Relaxed structures from a DFT study of interstitial Ti in HfZrO4 (P21)

They can include metastable forms and reference structures, such as a clean host or a free molecule. Learned potentials proposed many of the starting structures, and made any amorphous part.

A periodic cell (Hf16O64TiZr16, charge +1, atomic moments summing to 0.9 μB), relaxed in r2SCAN:
97
Lattice="-0.0046 0 10.5321 10.0993 0 5.2652 -0.0023 10.1551 5.266" pbc="T T T"
O 2.155 0.714 1.88
Zr 1.135 2.539 2.282
Zr 3.836 0.038 2.797
O 2.822 3.227 3.458
O 0.065 1.287 3.697
O 5.225 1.281 3.863
O 0.143 6.34 3.899
O 0.204 3.813 4.076
O 7.86 0.729 4.529
O 2.808 5.88 4.538
O 2.769 0.831 4.614
Ti 1.38 2.34 4.881
Hf 4.05 2.597 5.105
Hf 1.146 5.22 5.482
O 7.222 3.266 5.923
O 2.176 8.358 5.983
O 2.405 3.508 6.097
O 9.889 1.256 6.346
O 4.846 1.27 6.475
O 4.845 6.356 6.459
O 4.934 3.834 6.673
O 2.161 0.668 7.205
O 7.192 0.727 7.155
O 7.218 5.815 7.166
O 2.151 5.9 7.19
Zr 6.223 2.543 7.735
Zr 6.199 7.625 7.734
Zr 1.202 2.518 7.764
Zr 1.15 7.668 7.758
Zr 3.826 5.067 8.04
Zr 3.858 0.01 8.074
Zr 8.902 5.088 8.054
O 2.912 3.245 8.619
O 7.919 3.277 8.573
O 7.901 8.349 8.617
O 2.803 8.441 8.695
O 0.135 1.247 9.054
O 5.215 1.279 9.136
O 0.16 6.347 9.123
O 5.19 6.354 9.112
O 0.195 3.806 9.307
O 5.241 3.825 9.332
O 0.117 8.871 9.345
O 5.215 8.898 9.321
O 7.816 0.738 9.777
O 2.822 0.774 9.824
O 2.823 5.84 9.801
O 7.85 5.847 9.813
Hf 8.779 2.49 10.308
Hf 3.881 2.555 10.358
Hf 3.888 7.597 10.351
Hf 8.87 7.628 10.367
Hf 1.143 5.106 10.674
Hf 6.192 5.1 10.701
Hf 6.208 10.144 10.7
Hf 1.188 9.918 10.751
O 2.218 3.343 11.193
O 7.214 3.332 11.236
O 7.217 8.37 11.241
O 2.204 8.236 11.298
O 10.031 1.304 11.533
O 4.848 1.276 11.742
O 4.816 6.341 11.737
O 9.852 6.381 11.755
O 4.829 3.804 11.944
O 9.999 3.808 11.897
O 4.837 8.882 11.93
O 9.895 8.892 11.935
O 7.248 0.765 12.388
O 2.107 5.742 12.473
O 7.188 5.793 12.451
Zr 6.226 2.564 12.976
Zr 6.195 7.613 13.011
Zr 1.173 7.576 13.063
Zr 3.822 5.076 13.339
Zr 8.915 5.069 13.295
Zr 8.867 10.14 13.28
O 7.952 3.24 13.822
O 7.894 8.314 13.877
O 2.857 8.353 13.906
O 5.194 6.352 14.397
O 5.283 3.848 14.552
O 0.153 8.867 14.612
O 5.218 8.888 14.608
O 7.893 5.806 15.073
Hf 8.89 2.544 15.58
Hf 3.853 7.627 15.637
Hf 8.862 7.584 15.626
Hf 1.162 10.134 15.925
Hf 6.231 5.103 15.969
Hf 6.176 10.153 15.964
O 7.222 8.372 16.511
O 9.883 6.361 17.007
O 9.839 3.83 17.129
O 4.823 8.899 17.223
O 9.911 8.865 17.242
Zr 8.87 10.139 18.591

A periodic cell (Hf16O64TiZr16, charge +1, atomic moments summing to 0.9 μB), relaxed in r2SCAN:
97
Lattice="-0.0046 0 10.5321 10.0993 0 5.2652 -0.0023 10.1551 5.266" pbc="T T T"
O 2.177 0.606 1.831
Zr 1.18 2.308 2.467
O 2.789 3.38 3.303
O 0.08 1.214 3.845
O 5.185 1.264 3.848
O 0.173 6.319 3.85
O 0.128 3.785 4.176
O 2.727 0.875 4.445
O 7.852 0.754 4.548
Hf 3.841 2.564 5.068
Hf 1.131 0.028 5.394
Hf 1.121 5.06 5.601
O 2.155 8.31 5.93
O 2.205 3.3 6.003
O 7.308 3.333 6.023
O 9.892 1.231 6.426
O 4.804 1.274 6.42
O 4.798 6.327 6.431
O 4.874 3.798 6.639
O 2.131 0.712 7.143
O 7.179 5.849 7.144
O 7.165 0.704 7.166
O 2.164 5.832 7.182
Zr 6.188 2.526 7.72
Zr 1.155 7.643 7.737
Zr 6.205 7.629 7.71
Zr 1.176 2.504 7.764
Zr 3.844 0.01 8.034
Zr 3.878 5.087 8.036
Zr 3.873 10.132 8.048
Zr 8.786 5.011 8.092
O 7.873 3.207 8.647
O 2.857 3.279 8.608
O 2.861 8.346 8.611
O 7.891 8.34 8.616
O 0.137 1.236 9.105
O 5.199 1.26 9.1
O 0.174 6.326 9.121
O 5.223 6.344 9.094
O 5.228 3.805 9.307
O 0.168 8.863 9.32
O 5.2 8.881 9.331
O 0.147 3.773 9.376
O 2.849 5.834 9.747
O 7.845 0.71 9.816
O 2.797 0.77 9.774
O 7.86 5.834 9.845
Hf 3.857 2.536 10.344
Hf 8.903 7.603 10.347
Hf 8.875 2.497 10.379
Hf 3.836 7.59 10.362
Hf 1.201 5.05 10.597
Hf 6.211 5.061 10.682
Hf 6.181 10.144 10.683
O 2.223 3.298 11.222
O 7.261 8.378 11.245
O 2.203 8.479 11.198
O 7.245 3.276 11.251
O 4.822 1.255 11.71
O 9.871 1.258 11.72
O 4.931 6.367 11.682
O 9.835 6.342 11.768
O 4.865 3.786 11.905
O 4.854 8.881 11.927
O 9.895 8.872 11.908
O 9.911 3.784 12.015
O 2.406 6.05 12.223
O 7.161 0.692 12.44
O 7.171 5.753 12.481
Zr 1.174 7.743 12.93
Zr 6.218 2.522 12.988
Zr 6.226 7.625 12.977
Zr 8.859 0 13.312
Zr 3.994 5.104 13.287
Zr 8.84 10.101 13.308
Ti 1.337 4.906 13.432
Zr 8.867 5.067 13.351
O 7.905 3.219 13.892
O 7.935 8.28 13.888
O 2.855 8.379 13.878
O 5.239 6.364 14.419
O 5.241 3.796 14.582
O 0.151 8.868 14.553
O 5.21 8.882 14.574
O 2.719 5.807 14.957
O 7.909 5.794 15.124
Hf 8.889 2.503 15.625
Hf 3.83 7.605 15.596
Hf 8.916 7.581 15.64
Hf 1.151 10.109 15.905
Hf 6.179 10.132 15.943
Hf 6.207 5.084 15.967
O 7.229 8.351 16.48
O 10.023 6.302 17.036
O 4.823 8.864 17.173
O 9.859 8.885 17.157
O 10.051 3.809 17.351

A periodic cell (Hf32O128TiZr32, charge +4), relaxed in r2SCAN:
193
Lattice="10.1016 -10.1551 -0.0009 -10.1016 -10.1551 0.0009 -10.097 0 -10.5312" pbc="T T T"
Hf -9.168 -15.186 -10.409
Hf -8.89 -10.155 -10.353
Hf -13.937 -10.13 -10.357
Hf -13.672 -5.219 -10.372
Hf -8.917 -5.067 -10.358
Hf -13.968 -15.203 -10.342
Hf -19.096 -10.191 -10.348
Hf -3.849 -10.11 -10.348
O -7.725 -16.81 -9.867
Ti -6.392 -15.378 -9.945
O -7.87 -11.959 -9.818
O -12.925 -11.884 -9.82
O -2.811 -11.896 -9.808
O -7.912 -6.87 -9.819
O -2.816 -6.842 -9.796
O -7.884 -1.761 -9.811
O -12.922 -6.933 -9.711
O -5.175 -13.961 -9.577
O -10.26 -13.922 -9.279
O -10.288 -8.887 -9.339
O -5.235 -8.871 -9.321
O -0.174 -8.865 -9.302
O -15.272 -8.811 -9.347
O -10.291 -3.79 -9.332
O -5.231 -3.767 -9.322
O -5.216 -11.429 -9.158
O -10.216 -16.478 -9.117
O -15.318 -11.373 -9.143
O -10.247 -11.414 -9.116
O -0.154 -11.405 -9.122
O -10.294 -6.345 -9.107
O -5.214 -6.323 -9.092
O -7.778 -19.362 -8.821
O -5.167 -16.322 -8.776
O -7.682 -14.607 -8.652
O -12.965 -14.477 -8.601
O -2.863 -14.512 -8.641
O -12.97 -9.428 -8.601
O -7.933 -9.447 -8.611
O -2.867 -9.404 -8.615
O -7.946 -4.37 -8.603
Zr -13.97 -12.663 -8.052
Zr -3.827 -12.688 -8.095
Zr -8.896 -7.601 -8.052
Zr -8.892 -2.55 -8.055
Zr -8.935 -17.759 -8.018
Zr -8.884 -12.638 -8.032
Zr -3.864 -7.584 -8.047
Zr -13.946 -7.635 -7.935
Zr -11.308 -15.208 -7.69
Zr -16.322 -10.144 -7.737
Zr -11.269 -10.142 -7.734
Zr -6.215 -10.133 -7.745
Zr -1.189 -10.145 -7.736
Zr -11.243 -5.055 -7.702
Zr -6.227 -5.056 -7.72
Zr -6.263 -15.306 -7.194
O -12.239 -11.968 -7.183
O -7.176 -11.983 -7.168
O -2.17 -11.978 -7.19
O -7.198 -6.9 -7.179
O -2.154 -6.88 -7.159
O -7.207 -1.783 -7.199
O -12.289 -6.839 -7.118
O -7.263 -17.096 -7.047
O -9.885 -13.964 -6.672
O -15.002 -8.902 -6.651
O -9.923 -8.873 -6.672
O -4.843 -8.886 -6.688
O 0.222 -8.882 -6.693
O -9.912 -3.796 -6.659
O -4.85 -3.8 -6.686
O -4.826 -13.964 -6.611
O -14.941 -11.414 -6.482
O -9.865 -11.42 -6.485
O -4.823 -11.419 -6.501
O 0.188 -11.415 -6.464
O -9.895 -6.333 -6.455
O -9.908 -16.497 -6.43
O -4.861 -6.345 -6.407
O -4.907 -16.562 -6.219
O -2.19 -14.474 -5.952
O 2.828 -9.452 -6.007
O -12.321 -9.36 -5.987
O -7.24 -9.394 -5.996
O -2.163 -9.402 -5.985
O -7.269 -4.288 -5.983
O -2.179 -4.317 -5.957
O -7.343 -14.368 -5.82
Hf -11.258 -12.667 -5.445
Hf -1.165 -12.688 -5.429
Hf -6.176 -12.619 -5.39
Hf -11.264 -7.598 -5.418
Hf -6.224 -7.636 -5.437
Hf -1.149 -7.624 -5.43
Hf -6.208 -2.528 -5.443
Hf -6.285 -17.881 -5.288
Hf -3.836 -10.167 -5.157
Hf -13.943 -10.17 -5.092
Hf 1.173 -10.174 -5.094
Hf -8.919 -10.139 -5.112
Hf -8.919 -5.053 -5.101
Hf -3.847 -5.078 -5.093
Hf -9.009 -15.23 -5.016
Hf -3.81 -15.227 -5.004
O -2.82 -11.944 -4.553
O 2.209 -11.941 -4.557
O -2.824 -1.774 -4.58
O -2.803 -16.989 -4.497
O -7.836 -11.872 -4.526
O -2.789 -6.878 -4.528
O -7.833 -6.792 -4.544
O 2.189 -6.831 -4.513
O -0.188 -13.943 -4.057
O -10.284 -8.875 -4.079
O -5.199 -8.917 -4.119
O -0.17 -8.884 -4.062
O -5.249 -3.853 -4.149
O -5.245 -13.958 -4.038
O 4.904 -8.917 -4.04
O -0.216 -3.783 -4.046
O -0.159 -16.481 -3.859
O -10.251 -11.411 -3.887
O -5.178 -11.428 -3.901
O -0.161 -11.415 -3.854
O 4.871 -11.444 -3.871
O -0.217 -6.344 -3.811
O -5.226 -16.523 -3.736
O -5.136 -6.39 -3.742
O -7.915 -9.395 -3.402
O -2.834 -9.441 -3.393
O 2.228 -9.359 -3.399
O -2.88 -4.331 -3.361
O -2.866 -19.585 -3.346
O -7.982 -14.54 -3.29
O -2.88 -14.489 -3.299
O 2.158 -14.488 -3.327
Zr -3.849 -17.754 -2.75
Zr -8.89 -12.687 -2.792
Zr -3.853 -12.664 -2.769
Zr 1.191 -12.665 -2.809
Zr -3.764 -7.71 -2.848
Zr -8.928 -7.614 -2.827
Zr 1.198 -7.588 -2.771
Zr -3.852 -2.532 -2.815
Zr -6.237 -10.198 -2.593
Zr -6.25 -5.11 -2.58
Zr -1.19 -15.223 -2.478
Zr -1.135 -10.161 -2.467
Zr -11.274 -10.148 -2.497
Zr 3.893 -10.107 -2.482
Zr -1.185 -5.01 -2.457
Zr -6.231 -15.198 -2.427
O -7.145 -12.052 -1.969
O -2.156 -17.026 -1.887
O -2.149 -11.952 -1.896
O 2.873 -11.902 -1.921
O -7.237 -6.995 -1.933
O 2.865 -6.87 -1.867
O -2.141 -1.797 -1.93
O -2.45 -6.633 -1.69
O -5.033 -3.73 -1.584
O -4.952 -8.802 -1.458
O -4.839 -13.928 -1.373
O 0.167 -13.944 -1.398
O -9.906 -8.879 -1.395
O 0.176 -8.872 -1.397
O 5.232 -8.848 -1.386
O 0.192 -3.791 -1.39
O 0.172 -16.501 -1.185
O -9.882 -11.415 -1.217
O -4.832 -11.359 -1.223
O 0.197 -11.409 -1.19
O 5.305 -11.352 -1.231
O 0.116 -6.337 -1.19
O -4.862 -16.471 -1.141
O -7.315 -9.628 -0.829
O -2.253 -9.305 -0.78
O -2.164 -14.472 -0.662
O 2.744 -14.437 -0.71
O 2.863 -9.409 -0.709
O 7.913 -9.392 -0.708
O -5.282 -6.127 -0.74
O 2.858 -4.307 -0.663
O -2.194 -4.186 -0.737
Hf 3.934 -12.514 -0.259
Hf -1.21 -17.793 -0.168
Hf -6.208 -12.659 -0.168
Hf -1.189 -12.656 -0.152
Hf -6.419 -8.003 -0.214
Hf -1.145 -2.484 -0.171
Hf -1.135 -7.631 -0.136
Hf 3.881 -7.59 -0.145

A periodic cell (Hf32O128TiZr32, charge +2, atomic moments summing to 1.8 μB), relaxed in r2SCAN:
193
Lattice="10.1016 -10.1551 -0.0009 -10.1016 -10.1551 0.0009 -10.097 0 -10.5312" pbc="T T T"
Hf -9.175 -15.171 -10.371
Hf -13.952 -10.167 -10.357
Hf -8.917 -10.147 -10.352
Hf -3.862 -10.126 -10.351
Hf -8.925 -5.071 -10.35
Hf -13.985 -15.22 -10.342
Hf -19.078 -10.173 -10.345
Hf -13.805 -5.119 -10.313
Ti -6.468 -15.491 -10.011
O -7.841 -16.96 -9.864
O -12.957 -11.937 -9.816
O -7.886 -11.938 -9.818
O -2.838 -11.933 -9.822
O -12.909 -6.878 -9.787
O -7.907 -6.872 -9.822
O -2.849 -6.874 -9.818
O -7.902 -1.787 -9.819
O -5.262 -13.968 -9.391
O -10.357 -13.919 -9.283
O -15.307 -8.873 -9.345
O -10.294 -8.879 -9.33
O -5.243 -8.876 -9.323
O -0.19 -8.863 -9.312
O -10.294 -3.791 -9.323
O -5.252 -3.79 -9.314
O -10.284 -16.48 -9.124
O -15.334 -11.41 -9.124
O -10.264 -11.416 -9.123
O -5.226 -11.417 -9.148
O -0.176 -11.407 -9.122
O -10.282 -6.337 -9.113
O -5.23 -6.336 -9.101
O -5.101 -16.431 -8.868
O -7.883 -19.508 -8.679
O -7.891 -14.578 -8.685
O -13.013 -14.525 -8.582
O -2.863 -14.481 -8.591
O -12.973 -9.451 -8.613
O -7.943 -9.442 -8.606
O -2.882 -9.432 -8.608
O -7.95 -4.372 -8.593
Zr -8.892 -12.682 -8.056
Zr -3.85 -12.67 -8.065
Zr -8.912 -7.602 -8.056
Zr -3.871 -7.597 -8.051
Zr -8.909 -2.537 -8.054
Zr -8.921 -17.746 -8.042
Zr -13.982 -12.682 -8.042
Zr -13.932 -7.643 -7.985
Zr -11.321 -15.214 -7.692
Zr -11.269 -10.152 -7.729
Zr -16.335 -10.148 -7.728
Zr -6.234 -10.136 -7.739
Zr -1.183 -10.137 -7.725
Zr -11.256 -5.057 -7.703
Zr -6.237 -5.065 -7.718
Zr -6.212 -15.249 -7.429
O -12.254 -11.984 -7.182
O -7.188 -12.001 -7.183
O -2.17 -11.973 -7.176
O -12.264 -6.87 -7.151
O -7.203 -6.912 -7.184
O -2.159 -6.9 -7.172
O -7.211 -1.813 -7.181
O -7.234 -17.063 -7.113
O -9.908 -13.966 -6.668
O -14.99 -8.893 -6.658
O -9.923 -8.88 -6.664
O -4.862 -8.884 -6.683
O 0.205 -8.875 -6.679
O -9.912 -3.797 -6.652
O -4.866 -3.806 -6.656
O -4.813 -13.944 -6.598
O -9.909 -16.497 -6.451
O -14.953 -11.421 -6.462
O -9.887 -11.426 -6.473
O -4.847 -11.411 -6.482
O 0.19 -11.415 -6.462
O -9.898 -6.338 -6.457
O -4.865 -6.345 -6.424
O -4.878 -16.527 -6.296
O -12.319 -9.388 -5.977
O -7.25 -9.414 -5.979
O -2.183 -9.406 -5.972
O 2.842 -9.433 -5.97
O -7.259 -4.319 -5.963
O -2.181 -14.494 -5.935
O -7.3 -14.416 -5.882
O -2.198 -4.332 -5.945
Hf -6.248 -17.814 -5.358
Hf -11.27 -12.679 -5.437
Hf -6.204 -12.653 -5.401
Hf -1.171 -12.69 -5.421
Hf -11.272 -7.604 -5.421
Hf -6.232 -7.633 -5.436
Hf -1.159 -7.618 -5.433
Hf -6.223 -2.533 -5.43
Hf -8.964 -15.23 -5.059
Hf -13.966 -10.166 -5.085
Hf -3.856 -10.162 -5.13
Hf 1.173 -10.162 -5.089
Hf -8.934 -10.147 -5.103
Hf -8.929 -5.065 -5.093
Hf -3.87 -5.081 -5.083
Hf -3.849 -15.227 -5.033
O -2.841 -11.953 -4.552
O 2.199 -11.952 -4.552
O -2.829 -6.885 -4.558
O -7.879 -6.845 -4.563
O -2.843 -1.796 -4.564
O -2.825 -17.014 -4.52
O -7.872 -11.91 -4.541
O 2.195 -6.855 -4.537
O -10.303 -8.881 -4.068
O -5.227 -8.909 -4.106
O -0.189 -8.883 -4.063
O -5.256 -3.828 -4.081
O -0.208 -3.797 -4.058
O -5.26 -13.959 -4.032
O -0.196 -13.951 -4.049
O 4.871 -8.897 -4.049
O -0.178 -16.491 -3.86
O -10.276 -11.419 -3.874
O -5.206 -11.433 -3.885
O 4.866 -11.434 -3.859
O -5.229 -16.508 -3.782
O -0.173 -11.422 -3.85
O -5.18 -6.371 -3.788
O -0.199 -6.345 -3.844
O -7.941 -9.427 -3.375
O -2.866 -9.44 -3.371
O 2.175 -9.417 -3.356
O -2.889 -19.605 -3.339
O -7.974 -14.541 -3.308
O -2.9 -14.507 -3.305
O 2.152 -14.513 -3.341
O -2.897 -4.366 -3.331
Zr -3.867 -17.76 -2.767
Zr -8.915 -12.693 -2.793
Zr -3.873 -12.681 -2.773
Zr 1.19 -12.679 -2.793
Zr -3.808 -7.672 -2.831
Zr -8.935 -7.612 -2.813
Zr 1.19 -7.597 -2.783
Zr -3.867 -2.537 -2.793
Zr -6.254 -10.206 -2.552
Zr -1.205 -15.227 -2.475
Zr -11.285 -10.151 -2.479
Zr -1.157 -10.149 -2.466
Zr 3.877 -10.118 -2.474
Zr -6.243 -5.089 -2.532
Zr -1.176 -5.047 -2.467
Zr -6.241 -15.214 -2.438
O -7.18 -12.044 -1.95
O -7.231 -6.957 -1.953
O -2.164 -17.055 -1.904
O -2.168 -11.959 -1.906
O 2.889 -11.934 -1.921
O 2.884 -6.905 -1.897
O -2.248 -6.828 -1.853
O -2.154 -1.828 -1.922
O -4.902 -8.891 -1.467
O -4.864 -13.952 -1.377
O 0.128 -13.94 -1.393
O -9.918 -8.883 -1.395
O 0.179 -8.877 -1.4
O 5.234 -8.866 -1.387
O -4.944 -3.784 -1.44
O 0.186 -3.798 -1.393
O -4.864 -16.488 -1.16
O 0.164 -16.498 -1.194
O -9.902 -11.421 -1.204
O -4.856 -11.409 -1.206
O 0.195 -11.412 -1.195
O 5.275 -11.38 -1.215
O 0.173 -6.338 -1.195
O -5.095 -6.255 -0.921
O 2.699 -14.396 -0.77
O -7.297 -9.562 -0.78
O -2.2 -14.486 -0.673
O -2.221 -9.38 -0.727
O 2.857 -9.416 -0.696
O 7.908 -9.412 -0.701
O -2.181 -4.285 -0.711
O 2.851 -4.333 -0.67
Hf -6.298 -7.895 -0.254
Hf -1.206 -17.787 -0.167
Hf -6.225 -12.684 -0.159
Hf -1.205 -12.654 -0.167
Hf 3.904 -12.566 -0.208
Hf -1.149 -7.617 -0.157
Hf 3.874 -7.604 -0.151
Hf -1.163 -2.514 -0.166

A periodic cell (Hf32O128TiZr32), relaxed in r2SCAN:
193
Lattice="10.1016 -10.1551 -0.0009 -10.1016 -10.1551 0.0009 -10.097 0 -10.5312" pbc="T T T"
Hf -13.983 -15.234 -10.374
Hf -13.943 -10.185 -10.39
Hf -8.916 -10.139 -10.359
Hf -3.874 -10.141 -10.361
Hf -13.964 -5.069 -10.354
Hf -8.921 -5.066 -10.354
Hf -8.908 -15.212 -10.338
Hf -19.009 -10.113 -10.341
O -12.919 -11.978 -9.84
O -7.883 -11.911 -9.83
O -2.828 -11.928 -9.826
O -7.891 -6.855 -9.82
O -2.859 -6.879 -9.846
O -12.891 -6.844 -9.846
O -7.824 -1.698 -9.766
O -7.792 -16.96 -9.668
O -15.289 -8.91 -9.386
O -10.299 -13.944 -9.334
O -5.227 -13.941 -9.336
O -10.284 -8.862 -9.325
O -5.246 -8.877 -9.339
O -0.211 -8.868 -9.321
O -10.283 -3.777 -9.336
O -5.246 -3.819 -9.338
O -15.258 -11.476 -9.153
O -10.306 -16.461 -9.145
O -5.192 -16.524 -9.147
O -10.267 -11.405 -9.127
O -5.221 -11.41 -9.126
O -0.153 -11.395 -9.123
O -10.266 -6.321 -9.116
O -5.234 -6.341 -9.132
O -12.93 -9.488 -8.653
O -7.861 -19.447 -8.609
O -13.004 -14.541 -8.615
O -2.873 -14.5 -8.615
O -7.939 -14.419 -8.643
O -7.94 -9.423 -8.608
O -2.901 -9.445 -8.606
O -7.941 -4.347 -8.609
Ti -6.37 -17.881 -8.06
Zr -13.922 -12.724 -8.059
Zr -8.909 -12.656 -8.057
Zr -3.859 -12.676 -8.068
Zr -13.821 -7.669 -8.108
Zr -8.912 -7.589 -8.057
Zr -3.876 -7.6 -8.065
Zr -8.94 -2.527 -8.057
Zr -9.058 -17.72 -8.01
Zr -16.301 -10.33 -7.77
Zr -11.302 -15.206 -7.716
Zr -6.276 -15.134 -7.703
Zr -11.246 -10.148 -7.722
Zr -6.23 -10.125 -7.737
Zr -1.203 -10.148 -7.728
Zr -6.233 -5.063 -7.737
Zr -11.278 -5.045 -7.721
O -12.24 -11.976 -7.188
O -2.142 -11.99 -7.191
O -7.204 -11.931 -7.182
O -7.203 -6.899 -7.186
O -2.183 -6.912 -7.195
O -12.234 -6.838 -7.145
O -7.244 -1.887 -7.13
O -7.552 -16.714 -6.897
O -15.062 -8.885 -6.763
O -9.928 -13.95 -6.692
O -4.842 -13.952 -6.65
O -9.923 -8.866 -6.655
O -4.873 -8.867 -6.669
O -9.914 -3.794 -6.658
O -4.876 -3.808 -6.67
O 0.145 -8.883 -6.644
O -5.004 -16.543 -6.528
O -4.838 -11.401 -6.473
O 0.197 -11.412 -6.458
O -9.886 -6.33 -6.454
O -4.858 -6.332 -6.466
O -14.954 -11.448 -6.447
O -9.898 -11.406 -6.444
O 0.055 -6.31 -6.404
O -2.204 -14.481 -5.956
O -7.281 -14.33 -5.951
O -12.344 -9.363 -6.008
O -7.254 -9.39 -5.965
O -2.219 -9.415 -5.969
O 2.79 -9.335 -6.009
O -2.233 -4.296 -5.981
O -7.24 -4.358 -5.947
Hf -11.261 -12.691 -5.425
Hf -1.173 -12.686 -5.424
Hf -6.212 -12.642 -5.424
Hf -11.265 -7.593 -5.425
Hf -6.226 -7.597 -5.432
Hf -1.214 -7.618 -5.402
Hf -6.23 -2.555 -5.405
Hf -6.286 -17.777 -5.35
Hf -8.888 -15.254 -5.128
Hf -3.899 -15.247 -5.122
Hf -13.981 -10.147 -5.105
Hf -8.917 -10.131 -5.081
Hf -3.883 -10.141 -5.093
Hf 1.171 -10.136 -5.093
Hf -8.923 -5.069 -5.084
Hf -3.891 -5.062 -5.1
O -2.871 -17.038 -4.585
O -2.845 -11.941 -4.565
O -7.906 -6.867 -4.552
O -2.874 -6.853 -4.569
O -2.836 -1.768 -4.568
O -7.87 -11.888 -4.532
O 2.214 -11.923 -4.548
O 2.184 -6.833 -4.442
O -5.243 -13.954 -4.077
O -0.194 -13.95 -4.057
O -10.303 -8.874 -4.058
O -5.248 -8.872 -4.074
O -0.194 -8.875 -4.051
O 4.869 -8.886 -4.069
O -5.235 -3.796 -4.054
O -0.169 -3.809 -4.094
O -5.223 -16.489 -3.853
O -0.189 -16.489 -3.855
O -10.276 -11.417 -3.85
O -5.215 -11.412 -3.856
O -0.178 -11.416 -3.858
O 4.878 -11.416 -3.856
O -5.248 -6.331 -3.864
O -0.199 -6.343 -3.836
O -2.884 -19.599 -3.356
O -2.898 -14.537 -3.369
O -2.878 -9.426 -3.358
O 2.178 -9.418 -3.355
O -2.881 -4.349 -3.355
O -7.936 -14.501 -3.349
O 2.17 -14.497 -3.348
O -7.942 -9.411 -3.337
Zr -3.859 -17.76 -2.799
Zr -8.91 -12.682 -2.802
Zr -3.858 -12.697 -2.81
Zr 1.189 -12.672 -2.792
Zr -8.923 -7.59 -2.787
Zr -3.862 -7.593 -2.806
Zr 1.168 -7.589 -2.767
Zr -3.854 -2.515 -2.793
Zr -6.243 -15.218 -2.472
Zr -1.185 -15.208 -2.464
Zr -11.277 -10.135 -2.461
Zr -6.24 -10.148 -2.482
Zr -1.181 -10.142 -2.472
Zr 3.868 -10.141 -2.464
Zr -1.179 -5.057 -2.477
Zr -6.228 -5.042 -2.461
O -2.147 -17.059 -1.934
O -7.212 -11.976 -1.904
O -2.155 -11.984 -1.93
O 2.9 -11.973 -1.919
O -2.143 -6.906 -1.935
O 2.89 -6.885 -1.893
O -7.24 -6.848 -1.896
O -2.144 -1.817 -1.923
O -4.873 -13.962 -1.411
O 0.19 -13.958 -1.402
O -9.919 -8.869 -1.391
O -4.859 -8.894 -1.445
O 0.186 -8.888 -1.393
O 5.232 -8.875 -1.41
O -4.863 -3.789 -1.4
O 0.178 -3.792 -1.409
O -4.852 -16.496 -1.203
O 0.211 -16.492 -1.179
O -9.884 -11.4 -1.176
O -4.853 -11.427 -1.211
O 0.204 -11.414 -1.2
O 5.255 -11.411 -1.195
O -4.818 -6.326 -1.234
O 0.202 -6.331 -1.188
O -2.206 -14.49 -0.712
O 2.852 -14.466 -0.702
O -7.26 -9.379 -0.726
O -2.193 -9.406 -0.716
O 2.849 -9.397 -0.705
O 7.896 -9.399 -0.709
O -2.207 -4.315 -0.705
O 2.839 -4.309 -0.699
Hf -1.184 -17.757 -0.175
Hf -6.215 -12.694 -0.174
Hf -1.153 -12.694 -0.178
Hf 3.881 -12.677 -0.162
Hf -6.184 -7.614 -0.247
Hf -1.147 -7.608 -0.18
Hf 3.877 -7.603 -0.169
Hf -1.168 -2.52 -0.173
